Relaxed crystal structures

CoSiO3 (C2/c), relaxed in r2SCAN+U:
{"group": "C2/c", "cell": {"a": 9.47, "b": 8.967, "c": 5.025, "beta": 103.28}, "sites": [["Co", "4e", 0, 0.9045, 0.25], ["Co", "4e", 0, 0.2695, 0.25], ["Si", "8f", 0.2991, 0.0889, 0.2221], ["O", "8f", 0.123, 0.0919, 0.1469], ["O", "8f", 0.3789, 0.234, 0.369], ["O", "8f", 0.3519, 0.0538, 0.9345]]}

CaCoSi2O6 (C2/c), relaxed in PBE+U:
{"group": "C2/c", "cell": {"a": 9.947, "b": 9.068, "c": 5.335, "beta": 106.22}, "sites": [["Co", "4e", 0, 0.9055, 0.25], ["Ca", "4e", 0, 0.2957, 0.25], ["Si", "8f", 0.287, 0.0922, 0.2341], ["O", "8f", 0.1172, 0.0894, 0.1471], ["O", "8f", 0.362, 0.2477, 0.3238], ["O", "8f", 0.3497, 0.0161, 1.0019]]}

CoSi2O5 (Cccm), relaxed in r2SCAN+U:
{"group": "Cccm", "cell": {"a": 5.975, "b": 14.526, "c": 5.39}, "sites": [["Co", "4a", 0, 0, 0.25], ["Si", "8l", 0.1465, 0.3522, 0], ["O", "4e", 0.25, 0.25, 0], ["O", "8h", 0, 0.3659, 0.25], ["O", "8l", 0.1584, 0.0714, 0]]}

CoSi2O5 (Cccm), relaxed in r2SCAN+U:
{"group": "Cccm", "cell": {"a": 8.934, "b": 13.601, "c": 5.414}, "sites": [["Co", "4a", 0, 0, 0.25], ["Si", "8l", 0.0816, 0.2096, 0], ["O", "4e", 0.25, 0.25, 0], ["O", "8h", 0, 0.2489, 0.25], ["O", "8l", 0.0777, 0.0902, 0]]}

Co2Si5O12 (I222), relaxed in r2SCAN+U:
{"group": "I222", "cell": {"a": 9.342, "b": 10.71, "c": 5.356}, "sites": [["Co", "2a", 0, 0, 0], ["Co", "2c", 0, 0, 0.5], ["Si", "2b", 0.5, 0, 0], ["Si", "8k", 0.2559, 0.1679, 0.203], ["O", "8k", 0.1198, 0.079, 0.2501], ["O", "8k", 0.402, 0.0875, 0.1771], ["O", "8k", 0.2729, 0.2605, 0.4398]]}

Co2Si5O12 (I-4), relaxed in r2SCAN+U:
{"group": "I-4", "cell": {"a": 9.936, "c": 5.258}, "sites": [["Co", "2a", 0, 0, 0], ["Co", "2b", 0, 0, 0.5], ["Si", "2d", 0, 0.5, 0.75], ["Si", "8g", 0.2531, 0.1629, 0.163], ["O", "8g", 0.1274, 0.0701, 0.2469], ["O", "8g", 0.3868, 0.0776, 0.0832], ["O", "8g", 0.2896, 0.2581, 0.4045]]}

Co2Si5O12 (P222), relaxed in r2SCAN+U:
{"group": "P222", "cell": {"a": 9.328, "b": 5.37, "c": 5.3}, "sites": [["Co", "1a", 0, 0, 0], ["Co", "1d", 0, 0, 0.5], ["Si", "1b", 0.5, 0, 0], ["Si", "4u", 0.263, 0.3316, 0.2453], ["O", "4u", 0.1243, 0.1529, 0.2577], ["O", "4u", 0.4062, 0.1707, 0.1905], ["O", "2k", 0.2349, 0.5, 0], ["O", "2l", 0.2798, 0.5, 0.5]]}
